Sc2MnNi2Sn (P-3m1)

Sc2MnNi2Sn was derived from Sc2Ru3Sn (P-3m1; itself a constructed crystal) by replacing 33.3% of the Ru by Mn in an ordered pattern, then replacing Ru by Ni.

We optimised the atoms and lattice with plane-wave r2SCAN in our DFT code, keeping the symmetry. We then ran PBEsol+SOC (VASP) on the result. For comparison we relaxed it with PBEsol (our DFT code).

Computing times, on virtual CPUs of a shared AMD EPYC server
Method | k-points | One run
r2SCAN (our DFT code) | 9×9×7 | 64 s on 1 CPU
PBEsol (our DFT code) | 9×9×7 | 45 s on 1 CPU
PBEsol+SOC (VASP) | 9×9×7 | not given
v2-sregTM (VASP) | 9×9×7 | not given
r2SCAN+rVV10 (our DFT code) | 9×9×7 | 40 s on 1 CPU
PBEsol+DMFT (w2dynamics) | 12×12×8 | not given
One run is the wall time to compute the 6-atom cell from scratch, at fixed geometry with those k-points, plus any analysis of its bands, orbitals and charges, which differs between methods. DMFT's k-points and times are for primitive cells, which can have fewer atoms, and one run covers its bands and all the iterations of its loop.

r2SCAN tends to overstate a metal's moments. The formation energy's elemental references include antiferromagnetic fcc Mn. The density of states is a broadened average over interpolated bands, and can be 20% or more from the value at the Fermi level itself. Bulk Sc2MnNi2Sn was computed with parallel spins. At its relaxed geometry under PBEsol, the lower of two antiparallel starts ends within 15 meV per magnetic atom, so the true order is left open. That test may not hold for r2SCAN, which finds much larger moments.

data_Sc2MnNi2Sn
_symmetry_space_group_name_H-M 'P-3m1'
_symmetry_Int_Tables_number 164
_cell_length_a 4.514
_cell_length_b 4.514
_cell_length_c 5.576
_cell_angle_alpha 90
_cell_angle_beta 90
_cell_angle_gamma 120
loop_
_atom_site_label
_atom_site_fract_x
_atom_site_fract_y
_atom_site_fract_z
Sc1 0.3333 0.6667 0.2202
Mn1 0 0 0
Ni1 0.6667 0.3333 0.264
Sn1 0 0 0.5

At 0 K, r2SCAN finds no imaginary vibration at the zone centre.

Property | r2SCAN | PBEsol | PBEsol+SOC
Formation energy (eV/atom) | −0.438 | −0.366 | n/a
Spin moment per atom (μB) | 0.75 | 0.53 | 0.63
Volume per atom (Å³) | 16.40 | 15.52 | n/a
Bulk modulus (GPa) | n/a | 85 | n/a
Density of states at E_F (states/eV per atom) | 0.50 | 1.11 | 0.96

It has no band gap in r2SCAN, and the states at the Fermi level are mainly Sc d and Ni d. Dynamical mean-field theory (PBEsol+DMFT in w2dynamics; U = 6 eV and J = 0.76 eV on Mn d; U = 8.5 eV and J = 0.93 eV on Ni d) describes the paramagnet at 600 K. Such results depend on U and J. The paramagnet is a bad metal, in which d electrons of Mn scatter too strongly to form quasiparticles, so it has no mass enhancement. It has unscreened d moments of up to 3.4 μB.